Relaxed structures: Fm-3m SrS(100) on I4/mmm Ba2SnO4(001)

5 cells of SrS(100) on 5 of Ba2SnO4(001), with [03-1] along [2-10]; the film is strained by −2.7% and −2.7% in the plane and +1.1% along its normal. The learned potential PET-MAD placed the film on the substrate, for up to three pairs of terminations. DFT then relaxed up to 6 Å on each side of the interface, with the rest of the substrate held and the rest of the film rigid, and the same atoms of each slab alone.

The interface (30 Ba, 60 O, 30 S, 15 Sn and 30 Sr atoms), relaxed in r2SCAN+rVV10:
165
Lattice="4.1438 8.2876 0 -8.2876 4.1438 0 0 0 50.4" pbc="T T F"
O -0.004 0.004 7.394
O -4.148 4.147 7.394
O -0.004 4.147 7.394
O -4.148 8.291 7.394
O -0.004 8.291 7.394
Ba -2.071 2.072 7.491
Ba -6.215 6.216 7.491
Ba -2.071 6.216 7.491
Ba 2.072 6.216 7.491
Ba -2.071 10.36 7.491
Sn -0.004 0.001 9.433
O -4.146 2.074 9.436
O -0.002 2.074 9.436
O -6.219 4.144 9.435
Sn -4.148 4.145 9.433
O -2.075 4.144 9.435
Sn -0.004 4.145 9.433
O 2.069 4.144 9.435
O -4.146 6.217 9.436
O -0.002 6.217 9.436
Sn -4.148 8.289 9.433
O -2.075 8.288 9.435
Sn -0.004 8.289 9.433
O 2.069 8.288 9.435
O -4.146 10.361 9.436
Ba -2.076 2.071 11.378
Ba -6.22 6.215 11.378
Ba -2.076 6.215 11.378
Ba 2.068 6.215 11.378
Ba -2.076 10.359 11.378
O -0.001 0.005 11.502
O -4.145 4.149 11.502
O -0.001 4.149 11.502
O -4.145 8.292 11.502
O -0.001 8.292 11.502
O -2.072 2.072 13.998
O -6.216 6.216 13.998
O -2.072 6.216 13.998
O 2.072 6.216 13.998
O -2.072 10.359 13.998
Ba 0 0 14.123
Ba -4.144 4.144 14.123
Ba 0 4.144 14.123
Ba -4.144 8.288 14.123
Ba 0 8.288 14.123
O -4.144 2.072 16.069
Sn -2.072 2.072 16.069
O 0 2.072 16.069
O -6.216 4.144 16.069
O -2.072 4.144 16.069
O 2.072 4.144 16.069
Sn -6.216 6.216 16.069
O -4.144 6.216 16.069
Sn -2.072 6.216 16.069
O 0 6.216 16.069
Sn 2.072 6.216 16.069
O -2.072 8.288 16.069
O 2.072 8.288 16.069
O -4.144 10.359 16.069
Sn -2.072 10.359 16.069
Ba 0 0 18.015
Ba -4.144 4.144 18.015
Ba 0 4.144 18.015
Ba -4.144 8.288 18.015
Ba 0 8.288 18.015
O -2.072 2.072 18.14
O -6.216 6.216 18.14
O -2.072 6.216 18.14
O 2.072 6.216 18.14
O -2.072 10.359 18.14
O -0.001 4.054 20.603
O -4.141 8.284 20.639
O 0.008 8.374 20.601
O -4.219 4.136 20.692
O -8.204 4.152 20.69
Ba -2.107 6.209 20.748
Ba 2.109 6.218 20.747
Ba -2.07 2.071 20.756
Ba -6.219 6.193 20.771
Ba -2.064 10.382 20.77
O 0.002 6.215 22.489
O 2.081 8.307 22.65
O -2.075 4.121 22.653
Sn 0.004 4.164 22.658
O -6.201 8.281 22.653
Sn -4.141 8.286 22.705
O -2.08 8.29 22.651
Sn 0.001 8.265 22.655
Sn -0.008 0.005 22.774
O 0.031 2.069 22.768
Sn -4.13 4.137 22.776
O -4.161 6.191 22.759
O -4.121 10.382 22.753
O -0.026 10.36 22.765
O -6.213 4.143 22.932
Ba -2.075 2.063 24.603
Ba 2.086 6.159 24.628
Ba -2.079 6.27 24.628
O 0.047 4.287 24.664
Ba -6.278 6.251 24.654
O -0.036 8.149 24.661
O -4.138 8.29 24.732
Ba -2.012 10.323 24.653
O -3.957 4.071 24.878
O 3.964 8.353 24.876
Sr -3.397 3.778 27.525
Sr 3.404 8.642 27.533
S -0.411 3.262 27.79
S -6.212 4.137 27.817
S 0.42 9.156 27.79
S 2.889 5.789 27.876
Sr 0.005 6.208 27.93
S -2.88 6.629 27.876
Sr -5.785 7.074 28.085
Sr -2.493 9.488 28.084
Sr -0.46 3.282 30.823
S -3.332 3.732 30.843
S 3.34 8.687 30.842
Sr 0.468 9.136 30.822
Sr -6.211 4.137 30.873
Sr 2.897 5.834 30.915
S 0.004 6.209 30.872
Sr -2.889 6.584 30.915
S -5.801 7.056 30.933
S -2.479 9.507 30.933
S -0.411 3.308 33.913
Sr -3.312 3.723 33.913
S -6.212 4.137 33.913
Sr 0.004 6.209 33.913
S -2.897 6.623 33.913
Sr -5.798 7.038 33.913
Sr 3.319 8.695 33.913
S 0.418 9.11 33.913
Sr -2.483 9.524 33.913
S -5.383 9.938 33.913
Sr -0.411 3.308 36.958
S -3.312 3.723 36.958
Sr -6.212 4.137 36.958
S 0.004 6.209 36.958
Sr -2.897 6.623 36.958
S -5.798 7.038 36.958
S 3.319 8.695 36.958
Sr 0.418 9.11 36.958
S -2.483 9.524 36.958
Sr -5.383 9.938 36.958
Sr -0.82 0.409 40.004
S -0.406 3.312 39.986
Sr -3.307 3.724 40.004
S -6.207 4.141 39.986
Sr 0.008 6.211 40.004
S -2.892 6.627 39.986
Sr -5.793 7.039 40.004
S 0.423 9.113 39.986
Sr -2.478 9.526 40.004
S -5.378 9.942 39.986
S -0.819 0.409 43.02
Sr -0.405 3.309 42.976
S -3.305 3.724 43.02
Sr -6.206 4.137 42.976
S 0.01 6.211 43.02
Sr -2.891 6.624 42.976
S -5.791 7.039 43.02
Sr 0.424 9.11 42.976
S -2.476 9.526 43.02
Sr -5.377 9.939 42.976

The strained slab of Fm-3m SrS(100) alone (30 S and 30 Sr atoms), relaxed in r2SCAN+rVV10:
60
Lattice="4.1438 8.2876 0 -8.2876 4.1438 0 0 0 28.8" pbc="T T F"
S -0.407 3.309 6.816
S -6.209 4.137 6.816
S -2.894 6.624 6.816
S 0.421 9.11 6.816
S -5.38 9.939 6.816
Sr -3.308 3.722 6.861
Sr 0.007 6.208 6.861
Sr -5.794 7.037 6.861
Sr 3.322 8.695 6.861
Sr -2.479 9.523 6.861
Sr -0.411 3.308 9.831
S -3.312 3.724 9.85
Sr -6.212 4.137 9.831
S 0.003 6.21 9.85
Sr -2.897 6.623 9.831
S -5.798 7.039 9.85
S 3.318 8.697 9.85
Sr 0.418 9.11 9.831
S -2.483 9.525 9.85
Sr -5.383 9.938 9.831
S -0.413 3.308 12.877
Sr -3.314 3.723 12.877
S -6.214 4.137 12.877
Sr 0.001 6.209 12.877
S -2.899 6.623 12.877
Sr -5.8 7.038 12.877
Sr 3.316 8.695 12.877
S 0.416 9.11 12.877
Sr -2.485 9.524 12.877
S -5.386 9.938 12.877
Sr -0.413 3.308 15.921
S -3.314 3.723 15.921
Sr -6.214 4.137 15.921
S 0.001 6.209 15.921
Sr -2.899 6.623 15.921
S -5.8 7.038 15.921
S 3.316 8.695 15.921
Sr 0.416 9.11 15.921
S -2.485 9.524 15.921
Sr -5.386 9.938 15.921
S -0.408 3.312 18.95
S -6.209 4.141 18.95
S -2.894 6.627 18.95
S 0.421 9.113 18.95
S -5.38 9.942 18.95
Sr -3.309 3.724 18.968
Sr 0.006 6.211 18.968
Sr -5.795 7.04 18.968
Sr 3.321 8.697 18.968
Sr -2.48 9.526 18.968
Sr -0.407 3.309 21.939
Sr -6.208 4.138 21.939
Sr -2.893 6.624 21.939
Sr 0.422 9.11 21.939
Sr -5.379 9.939 21.939
S -0.821 0.41 21.984
S -3.307 3.725 21.984
S 0.008 6.211 21.984
S -5.793 7.04 21.984
S -2.478 9.526 21.984
